Relaxed structures from a DFT study of interstitial F in amorphous Ga-Zn oxide (Ga:Zn = 1:2)

They can include metastable forms and reference structures, such as a clean host or a free molecule. Learned potentials proposed many of the starting structures, and made any amorphous part.

A periodic cell (FGa24O84Zn48, charge -1), relaxed in r2SCAN:
157
Lattice="12.5606 0 0 0 12.5606 0 0 0 12.5606" pbc="T T T"
Zn 7.952 7.254 0.244
O 4.441 5.802 0.298
Zn 3.894 10.092 0.34
Zn 5.303 0.217 0.459
O 12.174 3.72 0.546
O 2.027 10.715 0.484
Ga 5.987 4.842 0.742
O 0.255 0.303 1.024
F 10.023 5.373 0.955
O 9.424 8.293 1.007
Ga 8.109 11.663 0.965
O 3.618 0.96 1.124
Zn 0.974 9.239 1.255
O 6.915 0.437 1.417
Ga 11.371 11.762 1.409
Zn 2.805 6.333 1.498
O 3.779 8.081 1.469
Zn 0.094 2.111 1.581
O 6.923 6.177 1.643
O 11.658 9.937 1.613
Ga 3.579 2.732 1.73
O 7.276 10.198 1.704
Zn 2.192 12.257 1.696
O 5.492 3.455 1.835
O 9.639 12.143 1.859
Zn 5.678 7.705 1.977
O 1.734 2.981 2.228
Zn 11.351 4.485 2.217
Zn 10.277 7.063 2.199
O 4.261 10.739 2.176
Zn 8.476 9.115 2.741
Ga 5.91 10.417 2.898
O 11.36 2.635 2.969
Zn 3.126 9.252 3.045
O 1.222 8.729 3.076
O 2.192 5.781 3.196
O 11.648 6.163 3.18
Zn 6.897 0.748 3.303
Zn 7.823 5.832 3.395
O 9.226 4.504 3.452
Zn 12.022 9.687 3.491
Zn 9.503 2.689 3.618
O 8.895 7.451 3.631
O 5.986 8.697 3.603
O 11.798 11.734 3.577
O 2.263 12.294 3.638
O 3.807 3.182 3.663
Ga 5.586 3.605 3.726
Ga 2.184 4.04 3.711
Zn 0.775 6.977 3.923
Zn 9.819 11.906 3.891
O 8.821 1.048 4.217
O 6.076 11.717 4.189
O 8.766 10.34 4.29
O 6.294 5.149 4.404
O 6.222 2.082 4.516
Zn 3.945 11.761 4.523
Ga 0.734 12.155 4.605
Zn 12.226 2.648 4.67
Zn 10.351 5.528 4.709
O 3.538 9.825 4.845
O 11.334 9.015 5.071
O 1.375 3.568 5.264
Zn 9.43 8.508 5.331
Zn 5.058 8.716 5.387
O 0.321 1.092 5.595
O 11.268 4.038 5.597
Zn 7.358 10.867 5.584
O 4.361 6.954 5.703
Zn 7.968 1.385 5.872
O 0.878 6.839 5.851
O 0.993 10.838 5.942
Ga 5.823 5.96 6.025
O 9.976 6.734 6.137
Zn 5.098 1.7 6.179
Zn 0.424 4.998 6.163
O 4.294 12.479 6.294
Zn 2.421 9.699 6.416
Ga 11.954 10.054 6.416
Zn 1.873 1.932 6.558
Zn 2.669 6.867 6.646
O 5.87 10 6.715
O 10.998 11.63 6.692
O 7.122 7.07 6.781
O 8.732 9.529 6.935
O 8.119 12.272 6.924
O 3.582 2.539 6.991
O 8.666 4.365 7.08
O 6.796 2.047 7.182
O 5.504 4.564 7.201
Zn 11.799 0.754 7.322
Zn 10.564 3.878 7.393
Zn 11.471 7.096 7.43
Ga 8.652 6.206 7.458
Ga 9.418 11.131 7.511
Ga 4.977 11.402 7.592
O 2.975 8.512 7.697
O 2.495 5.217 7.807
Zn 7.136 8.89 7.824
Ga 7.091 3.793 7.915
O 11.947 8.968 7.896
Ga 3.885 4.018 8.005
O 12.13 5.204 7.956
O 10.559 2.075 8.057
O 0.993 1.09 8.173
Zn 7.473 0.898 8.728
O 9.865 6.871 8.667
O 6.155 12.029 8.928
Ga 1.07 5.29 9.041
O 7.359 5.468 9.043
O 3.637 11.423 9.004
Zn 1.841 12.153 9.12
O 10.132 10.998 9.223
O 7.335 2.893 9.537
Zn 3.065 7.933 9.479
Ga 11.566 9.799 9.493
Zn 6.283 6.883 9.698
O 6.707 8.728 9.653
Zn 0.751 2.171 9.806
O 4.219 3.669 9.761
O 1.324 6.972 9.766
Ga 10.149 2.053 9.877
O 0.527 10.796 9.952
O 8.887 0.73 10.127
O 1.192 3.961 10.296
O 4.439 6.65 10.299
Ga 4.891 12.025 10.264
Ga 10.057 7.009 10.441
Zn 5.727 2.775 10.597
O 9.703 3.724 10.586
Ga 8.031 4.553 10.569
O 11.688 1.581 10.72
O 10.586 8.771 10.677
O 1.771 0.661 10.826
Ga 9.551 11.731 10.823
O 4.946 1.096 11.165
Zn 3.73 4.881 11.161
O 11.521 6.115 11.156
O 8.564 6.301 11.27
O 3.303 8.859 11.279
Zn 6.721 9.738 11.304
Zn 1.611 9.9 11.254
Zn 0.023 0.021 11.506
Ga 0.579 6.93 11.455
Zn 3.104 1.606 11.714
O 6.639 4.156 11.761
Zn 10.947 4.401 11.84
O 8.171 11.009 11.793
O 5.229 11.076 11.819
Ga 4.453 7.532 11.997
O 10.988 11.458 11.993
O 0.342 8.597 12.132
Zn 1.328 4.085 12.336
O 3.176 3.374 12.493
O 1.766 5.984 12.466
O 6.149 8.193 12.472
Zn 10.845 9.237 12.52

A periodic cell (FGa24O84Zn48, charge -1), relaxed in HSE06:
157
Lattice="12.5606 0 0 0 12.5606 0 0 0 12.5606" pbc="T T T"
Zn 7.943 7.25 0.243
O 4.452 5.802 0.289
Zn 3.89 10.095 0.327
Zn 5.307 0.223 0.443
O 12.189 3.711 0.534
O 2.023 10.714 0.487
Ga 5.987 4.837 0.746
O 0.24 0.298 1.028
F 10.029 5.339 0.981
O 9.423 8.274 1.015
Ga 8.104 11.671 0.96
O 3.621 0.959 1.119
Zn 0.959 9.253 1.256
O 6.913 0.44 1.411
Ga 11.361 11.752 1.389
Zn 2.811 6.321 1.481
O 3.775 8.072 1.453
Zn 0.089 2.106 1.587
O 6.912 6.177 1.643
O 11.647 9.938 1.617
Ga 3.571 2.725 1.729
O 7.282 10.208 1.705
Zn 2.195 12.258 1.7
O 5.487 3.459 1.838
O 9.64 12.152 1.841
Zn 5.668 7.706 1.967
O 1.732 2.955 2.244
Zn 11.429 4.498 2.203
Zn 10.239 7.027 2.222
O 4.267 10.729 2.163
Zn 8.492 9.128 2.738
Ga 5.912 10.417 2.89
O 11.367 2.662 2.973
Zn 3.131 9.257 3.035
O 1.226 8.732 3.069
O 2.183 5.755 3.167
O 11.649 6.157 3.185
Zn 6.895 0.748 3.301
Zn 7.791 5.841 3.409
O 9.18 4.515 3.491
Zn 12.046 9.705 3.501
Zn 9.504 2.705 3.571
O 3.807 3.182 3.65
O 8.877 7.457 3.638
O 5.973 8.701 3.589
O 11.8 11.735 3.585
O 2.258 12.282 3.643
Ga 5.581 3.601 3.723
Ga 2.187 4.027 3.709
Zn 0.79 6.97 3.904
Zn 9.817 11.923 3.871
O 8.817 1.068 4.198
O 6.075 11.713 4.177
O 8.771 10.355 4.279
O 6.265 5.146 4.413
O 6.215 2.085 4.512
Zn 3.947 11.757 4.529
Ga 0.732 12.157 4.611
Zn 12.231 2.656 4.68
Zn 10.34 5.515 4.715
O 3.538 9.822 4.841
O 11.332 9.03 5.073
O 1.38 3.573 5.264
Zn 9.438 8.509 5.329
Zn 5.059 8.719 5.379
O 0.323 1.094 5.592
O 11.278 4.044 5.606
Zn 7.365 10.871 5.58
O 4.376 6.959 5.716
O 0.911 6.832 5.824
Zn 7.971 1.389 5.861
O 0.983 10.832 5.938
Ga 5.821 5.952 6.038
O 9.97 6.733 6.145
Zn 5.106 1.709 6.188
Zn 0.425 5.011 6.157
O 4.309 12.485 6.292
Zn 2.413 9.688 6.4
Ga 11.948 10.056 6.422
Zn 1.878 1.94 6.563
Zn 2.682 6.862 6.652
O 5.868 10.009 6.712
O 11.006 11.628 6.725
O 7.117 7.057 6.802
O 8.725 9.542 6.924
O 8.132 12.278 6.914
O 3.588 2.55 6.996
O 8.671 4.371 7.102
O 6.811 2.059 7.177
O 5.511 4.566 7.222
Zn 11.809 0.76 7.325
Zn 10.571 3.886 7.397
Ga 8.652 6.206 7.463
Zn 11.449 7.1 7.45
Ga 9.417 11.132 7.513
Ga 4.983 11.411 7.588
O 2.959 8.513 7.697
O 2.508 5.217 7.819
Zn 7.132 8.896 7.815
Ga 7.099 3.795 7.928
O 11.935 8.972 7.901
Ga 3.892 4.018 8.017
O 12.14 5.222 7.954
O 10.584 2.089 8.074
O 1.004 1.088 8.169
Zn 7.476 0.903 8.72
O 9.853 6.864 8.679
O 6.154 12.037 8.921
Ga 1.076 5.294 9.034
O 3.645 11.439 8.995
O 7.359 5.459 9.065
Zn 1.837 12.149 9.135
O 10.11 10.973 9.229
O 7.332 2.886 9.54
Zn 3.062 7.928 9.477
Ga 11.559 9.798 9.497
O 6.72 8.726 9.646
Zn 6.282 6.885 9.695
Zn 0.745 2.162 9.8
O 4.222 3.675 9.771
O 1.319 6.968 9.769
Ga 10.149 2.053 9.883
O 0.524 10.782 9.953
O 8.901 0.723 10.113
O 1.191 3.958 10.273
O 4.441 6.659 10.301
Ga 4.894 12.032 10.253
Ga 10.058 7.002 10.448
Zn 5.73 2.781 10.603
O 9.692 3.708 10.607
Ga 8.031 4.546 10.581
O 11.686 1.587 10.723
O 10.597 8.758 10.68
O 1.768 0.668 10.83
Ga 9.547 11.727 10.821
O 4.946 1.095 11.156
Zn 3.731 4.89 11.164
O 11.519 6.109 11.165
O 8.579 6.287 11.285
O 3.299 8.858 11.279
Zn 6.716 9.743 11.294
Zn 1.596 9.886 11.266
Zn 0.017 0.039 11.518
Ga 0.577 6.922 11.452
Zn 3.113 1.605 11.713
O 6.65 4.146 11.777
O 8.167 11.021 11.793
O 5.223 11.081 11.802
Zn 10.934 4.401 11.854
Ga 4.451 7.535 11.995
O 10.983 11.458 11.985
O 0.337 8.578 12.144
Zn 1.327 4.082 12.302
O 1.773 5.976 12.447
O 3.169 3.371 12.501
O 6.145 8.195 12.464
Zn 10.841 9.214 12.529
